Relaxed surfaces of Cd3ZnTe4 (I-42m)

Miller indices refer to the conventional cell with roughly a = 6.5 Å, c = 13.0 Å. A slab's termination, or an adsorbate's site, needn't be the most stable one. Unless it was free, the lattice is the bulk crystal's, which may come from another functional.

A (110) slab (9 Cd, 12 Te and 3 Zn atoms), relaxed in r2SCAN+rVV10 with the first 8 atoms held:
24
Lattice="7.763 0 0 -2.5827 7.3207 0 0 0 25.6935" pbc="T T F"
Te 6.521 0.879 11.674
Cd 3.881 0 11.777
Cd -1.291 3.66 11.777
Te 1.348 4.539 11.881
Cd 0 0 14.019
Te 2.597 1.036 14.019
Zn 2.59 3.66 14.019
Te 5.068 4.527 14.019
Te 1.457 4.462 6.888
Te 6.674 0.771 7.118
Cd -0.93 3.437 7.777
Cd 1.63 7.054 7.777
Zn 7.691 0.051 9.415
Cd 2.494 3.728 9.391
Te 2.44 0.899 9.533
Te 5.144 4.721 9.533
Te 1.296 4.576 16.122
Cd 3.785 0.061 16.42
Te 6.486 0.904 16.373
Cd 6.382 3.731 16.42
Cd 2.936 3.416 18.029
Zn -2.238 7.077 18.018
Te 2.562 0.791 18.835
Te 5.286 4.642 18.835

A (102) slab (15 Cd, 20 Te and 5 Zn atoms), relaxed in r2SCAN+rVV10:
40
Lattice="6.3415 0 0 0 17.9299 0 0 0 23.5367" pbc="T T F"
Te 4.807 8.99 6.864
Te 4.786 13.586 6.962
Te 4.714 17.806 6.958
Te 4.97 4.46 7.092
Cd 3.522 11.265 7.734
Cd 3.512 2.221 7.764
Cd 3.519 6.715 7.761
Zn 3.533 15.676 7.777
Cd 6.123 8.979 9.338
Zn 6.185 4.473 9.406
Cd 6.164 13.457 9.406
Te 1.552 15.699 9.422
Cd 6.147 17.92 9.362
Te 1.386 2.324 9.511
Te 1.366 6.64 9.494
Te 1.513 11.197 9.618
Te 4.769 4.496 11.672
Cd 3.04 6.721 11.743
Te 4.6 9.065 11.747
Cd 3.067 2.236 11.768
Zn 3.039 11.201 11.768
Te 4.6 13.338 11.79
Cd 3.04 15.681 11.794
Te 4.769 17.907 11.864
Te 1.513 11.206 13.919
Te 1.386 2.149 14.025
Te 1.366 15.762 14.043
Zn 6.185 0 14.131
Te 1.552 6.703 14.115
Cd 6.164 8.946 14.131
Cd 6.147 4.483 14.174
Cd 6.123 13.424 14.199
Cd 3.512 2.252 15.773
Zn 3.533 6.726 15.759
Cd 3.522 11.138 15.802
Cd 3.519 15.688 15.776
Te 4.97 0.012 16.445
Te 4.714 4.596 16.579
Te 4.786 8.817 16.574
Te 4.807 13.413 16.673

A (103) slab (18 Cd, 24 Te and 6 Zn atoms), relaxed in r2SCAN+rVV10 with the first 18 atoms held:
48
Lattice="11.8613 0 0 3.3903 12.2214 0 0 0 24.9276" pbc="T T F"
Te 10.965 1.818 10.706
Te 12.661 7.929 10.706
Cd 1.69 2.822 11.053
Cd 3.385 8.932 11.053
Te 3.39 0.629 11.4
Te 5.085 6.74 11.4
Cd 5.926 1.647 11.932
Cd 7.621 7.757 11.932
Te 9.426 5.687 12.383
Te 11.122 11.798 12.383
Zn 10.161 0.472 12.811
Zn 11.856 6.582 12.811
Te 1.617 4.563 13.239
Te 3.312 10.674 13.239
Cd 4.231 5.407 13.69
Cd 5.926 11.518 13.69
Te 5.88 3.229 14.222
Te 7.575 9.339 14.222
Te 3.835 0.417 6.873
Te 10.248 5.146 7.603
Te 11.781 11.301 7.616
Cd 6.25 0.826 7.931
Cd 9.197 7.399 8.488
Te 2.653 3.901 8.585
Te 4.274 10.098 8.663
Cd 12.636 5.83 8.922
Cd 14.137 11.945 8.866
Zn 6.364 11.622 9.006
Te 6.717 3.112 9.618
Zn 4.714 4.751 9.792
Te 8.251 9.488 9.792
Cd 9.34 4.02 10.071
Cd 11.009 10.201 10.061
Cd 8.487 4.223 14.647
Cd 10.23 10.377 14.657
Te 12.181 8.281 14.84
Te 10.141 1.981 14.997
Cd 1.014 2.487 14.987
Zn 5.098 1.32 15.787
Zn 6.65 7.466 15.784
Cd 3.079 9.446 15.83
Te 4.212 6.894 16.075
Te 2.647 0.693 16.181
Cd 10.301 7.051 16.203
Cd 12.726 12.208 16.904
Te 8.179 5.755 17.048
Te 9.984 11.857 17.016
Te 14.626 10.809 18.129

A (103) slab (18 Cd, 24 Te and 6 Zn atoms), relaxed in r2SCAN+rVV10:
48
Lattice="6.3415 0 0 0 22.8594 0 0 0 24.9276" pbc="T T F"
Te 4.812 13.513 7.058
Te 1.756 2.346 7.341
Te 4.77 18.065 8.108
Cd 6.243 0.724 8.263
Te 1.734 6.851 8.252
Cd 3.579 15.467 8.349
Cd 0.453 4.516 8.643
Te 1.679 10.897 8.963
Cd 6.117 12.916 9.359
Zn 3.4 19.667 9.407
Zn 0.443 8.742 9.498
Te 4.303 22.243 9.49
Cd 2.946 1.91 9.904
Te 1.519 15.2 10.213
Te 4.763 3.969 10.419
Cd 6.215 17.418 10.432
Cd 3.061 6.317 10.678
Te 1.411 19.805 11.005
Te 4.84 8.434 11.167
Cd 3.03 10.685 11.355
Cd 6.154 22.1 11.665
Te 4.739 12.851 11.945
Te 1.378 1.469 12.174
Zn 3.037 14.808 12.287
Zn 6.207 3.648 12.641
Te 4.549 16.988 12.754
Te 1.568 5.606 12.983
Cd 2.983 19.216 13.262
Cd 6.201 7.771 13.573
Te 1.669 10.023 13.761
Te 4.581 21.511 13.922
Cd 6.232 12.139 14.249
Cd 3.044 1.038 14.495
Te 1.592 14.487 14.508
Te 4.689 3.256 14.714
Cd 6.116 16.547 15.024
Zn 3.613 9.715 15.429
Te 1.133 19.073 15.438
Zn 0.23 21.649 15.521
Cd 2.946 5.54 15.568
Te 4.849 7.56 15.965
Cd 3.624 13.94 16.284
Cd 0.409 2.989 16.579
Te 4.905 11.606 16.676
Cd 3.072 17.733 16.665
Te 1.599 0.391 16.82
Te 4.927 16.11 17.587
Te 1.641 4.943 17.869

A (110) slab (15 Cd, 20 Te and 5 Zn atoms), relaxed in r2SCAN+rVV10 with the first 16 atoms held:
40
Lattice="7.763 0 0 -2.5827 7.3207 0 0 0 34.6617" pbc="T T F"
Cd 0 0 14.019
Te 2.597 1.036 14.019
Zn 2.59 3.66 14.019
Te 5.068 4.527 14.019
Te 1.348 4.539 16.158
Cd 3.881 0 16.262
Cd -1.291 3.66 16.262
Te 6.521 0.879 16.365
Zn 0 0 18.504
Te 2.478 0.867 18.504
Cd 2.59 3.66 18.504
Te 5.187 4.696 18.504
Te 6.521 0.879 20.642
Cd 3.881 0 20.746
Cd -1.291 3.66 20.746
Te 1.348 4.539 20.849
Te 1.492 4.437 6.832
Te 6.717 0.74 7.039
Cd -0.888 3.4 7.731
Cd 1.679 7.027 7.731
Zn 7.744 0.014 9.325
Cd 2.542 3.694 9.323
Te 2.485 0.87 9.484
Te 5.187 4.688 9.484
Te 6.57 0.844 11.583
Cd 3.896 0 11.763
Cd -1.286 3.647 11.763
Te 1.387 4.512 11.812
Zn 2.598 3.655 22.987
Cd -2.574 7.315 23.004
Te 2.638 1.018 23.074
Te 5.097 4.494 23.074
Te 1.324 4.556 25.122
Te 6.522 0.878 25.387
Cd 3.826 0.032 25.474
Cd 6.423 3.702 25.474
Cd 2.963 3.396 27.03
Zn -2.203 7.052 27.036
Te 2.585 0.78 27.87
Te 5.304 4.624 27.87

A (102) slab (24 Cd, 32 Te and 8 Zn atoms), relaxed in r2SCAN+rVV10 with the first 18 atoms held:
64
Lattice="6.3415 0 0 0 17.9299 0 0 0 30.2604" pbc="T T F"
Te 4.829 17.918 11.864
Te 1.658 11.207 13.914
Te 1.512 2.139 14.017
Cd 0 4.476 14.01
Cd 0 8.959 14.01
Cd 0 13.441 14.01
Te 1.512 15.778 14.002
Zn 0 17.923 14.01
Te 1.658 6.71 14.105
Te 4.829 -0.001 16.155
Te 4.683 4.57 16.243
Cd 3.171 2.233 16.251
Zn 3.171 6.716 16.251
Te 4.683 8.861 16.258
Cd 3.171 11.198 16.251
Te 4.829 13.432 16.347
Cd 3.171 15.681 16.251
Te 1.658 6.722 18.396
Te 4.907 8.993 6.812
Te 4.856 13.591 6.905
Te 5.071 4.461 7.029
Te 4.823 17.814 6.955
Cd 3.635 6.717 7.733
Cd 3.624 11.261 7.712
Cd 3.616 2.23 7.752
Zn 3.626 15.686 7.755
Zn 6.309 4.481 9.324
Cd 6.246 8.976 9.268
Cd 6.285 13.456 9.313
Cd 6.227 0 9.38
Te 1.647 15.712 9.404
Te 1.49 2.325 9.504
Te 1.489 6.643 9.478
Te 1.625 11.196 9.606
Te 4.879 4.508 11.584
Cd 3.162 6.732 11.746
Te 4.723 9.064 11.678
Te 4.719 13.33 11.699
Cd 3.179 2.272 11.763
Zn 3.171 11.193 11.758
Cd 3.168 15.658 11.759
Cd 0.008 4.438 18.497
Cd 6.339 8.982 18.502
Zn 0 13.446 18.503
Cd 6.333 17.907 18.515
Te 1.549 11.309 18.561
Te 1.552 15.575 18.583
Te 1.709 2.201 18.676
Te 4.795 13.443 20.654
Te 4.66 0.066 20.782
Te 4.661 4.384 20.756
Zn 3.138 2.229 20.936
Cd 3.056 6.709 20.881
Te 4.818 8.927 20.857
Cd 3.115 11.183 20.947
Cd 3.076 15.663 20.992
Cd 0.445 4.479 22.508
Zn 0.456 8.953 22.506
Cd 0.453 13.378 22.548
Cd 0.465 17.922 22.527
Te 1.9 2.249 23.231
Te 1.652 6.825 23.306
Te 1.685 11.048 23.355
Te 1.737 15.646 23.449
